Relaxed structures from a DFT study of SiF2I2 adsorbed on Ru/Si-terminated CsCl-type RuSi(110)

They can include metastable forms and reference structures, such as a clean host or a free molecule. Learned potentials proposed many of the starting structures, and made any amorphous part.

A slab (F2I2Ru32Si33), relaxed in rev-vdW-DF2 with the first 32 atoms held:
69
Lattice="10.1525 0 0 -3.3842 9.5719 0 0 0 25" pbc="T T F"
Ru 0.846 1.196 6
Si 3.384 1.196 6
Ru 5.922 1.196 6
Si 8.46 1.196 6
Si 0 3.59 6
Ru 2.538 3.59 6
Si 5.076 3.59 6
Ru 7.614 3.59 6
Ru -0.846 5.982 6
Si 1.692 5.982 6
Ru 4.23 5.982 6
Si 6.768 5.982 6
Si -1.692 8.375 6
Ru 0.846 8.375 6
Si 3.384 8.375 6
Ru 5.922 8.375 6
Si 0 0 8.072
Ru 2.538 0 8.072
Si 5.076 0 8.072
Ru 7.614 0 8.072
Ru -0.846 2.393 8.072
Si 1.692 2.393 8.072
Ru 4.23 2.393 8.072
Si 6.768 2.393 8.072
Si -1.692 4.786 8.072
Ru 0.846 4.786 8.072
Si 3.384 4.786 8.072
Ru 5.922 4.786 8.072
Ru -2.538 7.179 8.072
Si 0 7.179 8.072
Ru 2.538 7.179 8.072
Si 5.076 7.179 8.072
Ru 0.847 1.194 10.086
Ru 5.95 1.173 10.121
Ru 2.541 3.589 10.086
Ru 7.609 3.591 10.085
Ru -0.849 5.987 10.085
Ru 4.205 6.005 10.117
Ru 0.878 8.357 10.121
Ru 5.893 8.392 10.117
Si 3.382 1.198 10.184
Si 8.466 1.203 10.19
Si -0.001 3.59 10.161
Si 5.075 3.59 10.178
Si 1.688 5.975 10.19
Si 6.771 5.981 10.183
Si -1.693 8.376 10.178
Si 3.384 8.375 10.225
Ru -0.836 2.414 12.116
Ru 4.235 2.392 12.124
Ru 0.83 4.769 12.115
Ru 5.917 4.788 12.124
Ru 7.611 7.183 12.124
Ru -0.843 9.568 12.124
Si 0.042 0.011 12.22
Si 5.061 0.011 12.234
Ru 7.635 0.013 12.222
Si 6.765 2.441 12.216
Si 3.388 4.743 12.22
Si -0.046 7.167 12.216
Ru 2.533 7.156 12.222
Si 5.092 7.168 12.229
Si 1.699 2.388 12.299
Si 8.453 4.791 12.296
I 7.863 0.536 14.997
I 2.116 6.765 14.997
F 5.358 6.98 15.852
Si 4.069 7.892 16.043
F 3.833 8.059 17.611

A slab (F2I2Ru32Si33), relaxed in rev-vdW-DF2 with the first 32 atoms held:
69
Lattice="10.1525 0 0 -3.3842 9.5719 0 0 0 25" pbc="T T F"
Ru 0.846 1.196 6
Si 3.384 1.196 6
Ru 5.922 1.196 6
Si 8.46 1.196 6
Si 0 3.59 6
Ru 2.538 3.59 6
Si 5.076 3.59 6
Ru 7.614 3.59 6
Ru -0.846 5.982 6
Si 1.692 5.982 6
Ru 4.23 5.982 6
Si 6.768 5.982 6
Si -1.692 8.375 6
Ru 0.846 8.375 6
Si 3.384 8.375 6
Ru 5.922 8.375 6
Si 0 0 8.072
Ru 2.538 0 8.072
Si 5.076 0 8.072
Ru 7.614 0 8.072
Ru -0.846 2.393 8.072
Si 1.692 2.393 8.072
Ru 4.23 2.393 8.072
Si 6.768 2.393 8.072
Si -1.692 4.786 8.072
Ru 0.846 4.786 8.072
Si 3.384 4.786 8.072
Ru 5.922 4.786 8.072
Ru -2.538 7.179 8.072
Si 0 7.179 8.072
Ru 2.538 7.179 8.072
Si 5.076 7.179 8.072
Ru 0.844 1.199 10.085
Ru 5.895 1.22 10.121
Ru 2.567 3.573 10.117
Ru 7.583 3.608 10.12
Ru -0.843 5.978 10.085
Ru 4.255 5.961 10.117
Ru 0.851 8.374 10.085
Ru 5.92 8.376 10.086
Si 3.379 1.19 10.19
Si 8.463 1.195 10.184
Si 0.002 3.588 10.177
Si 5.076 3.59 10.225
Si 1.69 5.984 10.183
Si 6.772 5.99 10.189
Si -1.691 8.375 10.161
Si 3.385 8.375 10.178
Ru 7.61 0.001 12.124
Ru 9.303 2.398 12.124
Ru 0.851 4.781 12.124
Ru -2.521 7.195 12.116
Ru 2.543 7.177 12.124
Ru -0.856 9.552 12.115
Si 1.649 2.381 12.22
Ru 4.211 2.381 12.222
Si 6.784 2.382 12.233
Si -1.645 4.798 12.214
Si 3.368 4.797 12.228
Ru 5.927 4.81 12.221
Si 5.073 7.223 12.219
Si 1.695 9.525 12.219
Si 10.145 0.005 12.3
Si 0.008 7.174 12.297
I 3.978 1.865 14.999
I 6.352 5.2 14.997
F 3.111 5 15.852
Si 4.396 4.082 16.044
F 4.63 3.91 17.611

A slab (F2I2Ru32Si33), relaxed in rev-vdW-DF2 with the first 32 atoms held:
69
Lattice="10.1525 0 0 -3.3842 9.5719 0 0 0 25" pbc="T T F"
Ru 0.846 1.196 6
Si 3.384 1.196 6
Ru 5.922 1.196 6
Si 8.46 1.196 6
Si 0 3.59 6
Ru 2.538 3.59 6
Si 5.076 3.59 6
Ru 7.614 3.59 6
Ru -0.846 5.982 6
Si 1.692 5.982 6
Ru 4.23 5.982 6
Si 6.768 5.982 6
Si -1.692 8.375 6
Ru 0.846 8.375 6
Si 3.384 8.375 6
Ru 5.922 8.375 6
Si 0 0 8.072
Ru 2.538 0 8.072
Si 5.076 0 8.072
Ru 7.614 0 8.072
Ru -0.846 2.393 8.072
Si 1.692 2.393 8.072
Ru 4.23 2.393 8.072
Si 6.768 2.393 8.072
Si -1.692 4.786 8.072
Ru 0.846 4.786 8.072
Si 3.384 4.786 8.072
Ru 5.922 4.786 8.072
Ru -2.538 7.179 8.072
Si 0 7.179 8.072
Ru 2.538 7.179 8.072
Si 5.076 7.179 8.072
Ru 0.845 1.195 10.147
Ru 5.922 1.196 10.095
Ru 2.535 3.585 10.088
Ru 7.659 3.558 10.12
Ru -0.847 5.982 10.095
Ru 4.23 5.982 10.076
Ru 0.801 8.407 10.12
Ru 5.925 8.379 10.091
Si 3.39 1.206 10.2
Si 8.453 1.187 10.199
Si 0.007 3.599 10.2
Si 5.077 3.596 10.171
Si 1.698 5.985 10.171
Si 6.762 5.98 10.171
Si -1.699 8.365 10.199
Si 3.384 8.369 10.171
Ru 4.247 2.423 12.127
Ru 0.869 4.812 12.127
Ru 5.928 4.783 12.11
Ru 2.533 7.183 12.11
Ru 7.596 7.154 12.127
Ru 4.213 9.546 12.127
Ru 2.526 0.012 12.232
Si 5.09 0 12.239
Ru -0.831 2.386 12.232
Si 1.732 2.45 12.175
Si 6.757 2.393 12.236
Si -1.696 4.798 12.239
Si 0.003 7.168 12.235
Si 6.73 9.518 12.173
Si 3.41 4.822 12.33
Si 5.052 7.144 12.322
I 2.627 0.077 15.017
I -0.802 2.499 15.017
F 6.206 8.769 15.644
Si 0.341 0.479 15.902
F 0.473 0.664 17.479

A slab (F2I2Ru32Si33), relaxed in rev-vdW-DF2 with the first 32 atoms held:
69
Lattice="10.1525 0 0 -3.3842 9.5719 0 0 0 25" pbc="T T F"
Ru 0.846 1.196 6
Si 3.384 1.196 6
Ru 5.922 1.196 6
Si 8.46 1.196 6
Si 0 3.59 6
Ru 2.538 3.59 6
Si 5.076 3.59 6
Ru 7.614 3.59 6
Ru -0.846 5.982 6
Si 1.692 5.982 6
Ru 4.23 5.982 6
Si 6.768 5.982 6
Si -1.692 8.375 6
Ru 0.846 8.375 6
Si 3.384 8.375 6
Ru 5.922 8.375 6
Si 0 0 8.072
Ru 2.538 0 8.072
Si 5.076 0 8.072
Ru 7.614 0 8.072
Ru -0.846 2.393 8.072
Si 1.692 2.393 8.072
Ru 4.23 2.393 8.072
Si 6.768 2.393 8.072
Si -1.692 4.786 8.072
Ru 0.846 4.786 8.072
Si 3.384 4.786 8.072
Ru 5.922 4.786 8.072
Ru -2.538 7.179 8.072
Si 0 7.179 8.072
Ru 2.538 7.179 8.072
Si 5.076 7.179 8.072
Ru 0.849 1.192 10.085
Ru 5.947 1.174 10.117
Ru 2.543 3.588 10.085
Ru 7.611 3.59 10.086
Ru -0.847 5.985 10.086
Ru 4.202 6.006 10.121
Ru 0.875 8.359 10.117
Ru 5.891 8.394 10.121
Si 3.381 1.198 10.183
Si 8.465 1.204 10.19
Si 0.001 3.589 10.161
Si 5.077 3.589 10.178
Si 1.687 5.976 10.19
Si 6.77 5.981 10.184
Si -1.691 8.374 10.178
Si 3.385 8.376 10.225
Ru -0.831 2.41 12.115
Ru 4.236 2.391 12.125
Ru 0.835 4.766 12.115
Ru 5.918 4.787 12.124
Ru 7.612 7.183 12.124
Ru -0.843 9.567 12.124
Si 0.046 0.013 12.217
Si 5.06 0.011 12.227
Ru 7.62 0.023 12.223
Si 6.764 2.436 12.22
Si 3.388 4.738 12.217
Si -0.042 7.168 12.22
Ru 2.518 7.166 12.222
Si 5.091 7.168 12.234
Si 1.699 2.388 12.297
Si 8.453 4.791 12.298
I 8.034 0.418 14.996
I 2.291 6.647 14.997
F 4.788 0.203 15.842
Si 2.694 8.866 16.041
F 2.925 8.704 17.61

A slab (F2I2Ru32Si33), relaxed in rev-vdW-DF2 with the first 32 atoms held:
69
Lattice="10.1525 0 0 -3.3842 9.5719 0 0 0 25" pbc="T T F"
Ru 0.846 1.196 6
Si 3.384 1.196 6
Ru 5.922 1.196 6
Si 8.46 1.196 6
Si 0 3.59 6
Ru 2.538 3.59 6
Si 5.076 3.59 6
Ru 7.614 3.59 6
Ru -0.846 5.982 6
Si 1.692 5.982 6
Ru 4.23 5.982 6
Si 6.768 5.982 6
Si -1.692 8.375 6
Ru 0.846 8.375 6
Si 3.384 8.375 6
Ru 5.922 8.375 6
Si 0 0 8.072
Ru 2.538 0 8.072
Si 5.076 0 8.072
Ru 7.614 0 8.072
Ru -0.846 2.393 8.072
Si 1.692 2.393 8.072
Ru 4.23 2.393 8.072
Si 6.768 2.393 8.072
Si -1.692 4.786 8.072
Ru 0.846 4.786 8.072
Si 3.384 4.786 8.072
Ru 5.922 4.786 8.072
Ru -2.538 7.179 8.072
Si 0 7.179 8.072
Ru 2.538 7.179 8.072
Si 5.076 7.179 8.072
Ru 0.844 1.198 10.083
Ru 5.929 1.197 10.093
Ru 2.535 3.596 10.092
Ru 7.579 3.616 10.121
Ru -0.846 5.978 10.092
Ru 4.268 5.957 10.123
Ru 0.848 8.374 10.084
Ru 5.917 8.374 10.093
Si 3.381 1.192 10.172
Si 8.464 1.192 10.182
Si 0.003 3.588 10.182
Si 5.072 3.581 10.2
Si 1.686 5.985 10.182
Si 6.775 5.992 10.196
Si -1.689 8.38 10.172
Si 3.381 8.378 10.183
Ru 2.539 0.001 12.117
Ru 4.215 2.374 12.123
Ru 9.304 2.394 12.118
Ru 0.841 4.787 12.134
Ru -2.525 7.198 12.121
Ru 2.541 7.176 12.118
Ru 4.232 9.568 12.135
Si 6.77 2.358 12.223
Si -1.671 4.794 12.229
Si 3.35 4.774 12.219
Ru 5.926 4.78 12.239
Si 5.076 7.2 12.23
Si 0.006 0.019 12.284
Si 1.681 2.383 12.292
Si 0.013 7.19 12.287
Si 1.687 9.557 12.292
I 5.672 4.566 15.013
F 7.252 7.493 15.47
F -1.319 5.482 15.662
Si 7.391 6.022 16.057
I 7.166 6.074 18.47

A slab (F2I2Ru32Si33), relaxed in rev-vdW-DF2 with the first 32 atoms held:
69
Lattice="10.1525 0 0 -3.3842 9.5719 0 0 0 25" pbc="T T F"
Ru 0.846 1.196 6
Si 3.384 1.196 6
Ru 5.922 1.196 6
Si 8.46 1.196 6
Si 0 3.59 6
Ru 2.538 3.59 6
Si 5.076 3.59 6
Ru 7.614 3.59 6
Ru -0.846 5.982 6
Si 1.692 5.982 6
Ru 4.23 5.982 6
Si 6.768 5.982 6
Si -1.692 8.375 6
Ru 0.846 8.375 6
Si 3.384 8.375 6
Ru 5.922 8.375 6
Si 0 0 8.072
Ru 2.538 0 8.072
Si 5.076 0 8.072
Ru 7.614 0 8.072
Ru -0.846 2.393 8.072
Si 1.692 2.393 8.072
Ru 4.23 2.393 8.072
Si 6.768 2.393 8.072
Si -1.692 4.786 8.072
Ru 0.846 4.786 8.072
Si 3.384 4.786 8.072
Ru 5.922 4.786 8.072
Ru -2.538 7.179 8.072
Si 0 7.179 8.072
Ru 2.538 7.179 8.072
Si 5.076 7.179 8.072
Ru 0.839 1.204 10.094
Ru 5.926 1.188 10.089
Ru 2.52 3.598 10.098
Ru 7.58 3.598 10.088
Ru -0.815 5.972 10.088
Ru 4.249 5.971 10.102
Ru 0.843 8.38 10.089
Ru 5.926 8.367 10.094
Si 3.383 1.184 10.176
Si 8.462 1.202 10.183
Si -0.026 3.593 10.208
Si 5.075 3.573 10.18
Si 1.695 5.999 10.177
Si 6.794 5.978 10.209
Si -1.694 8.372 10.182
Si 3.386 8.39 10.182
Ru 7.636 0.011 12.138
Ru 4.226 2.356 12.114
Ru 9.282 2.415 12.138
Si 3.389 4.779 12.147
Ru -2.515 7.163 12.137
Ru 2.541 7.214 12.119
Ru -0.861 9.57 12.135
Si 1.692 2.361 12.225
Si 6.783 2.396 12.212
Ru 0.898 4.793 12.184
Ru 5.881 4.788 12.194
Si -0.018 7.183 12.203
Si 5.075 7.218 12.217
Si 0.004 0.005 12.318
Si 5.08 0.001 12.297
Si -1.68 4.794 12.642
I 5.686 4.591 14.913
I 1.133 5.116 14.883
Si -1.7 4.861 15.062
F 8.61 3.601 16.048
F -1.798 6.187 15.965
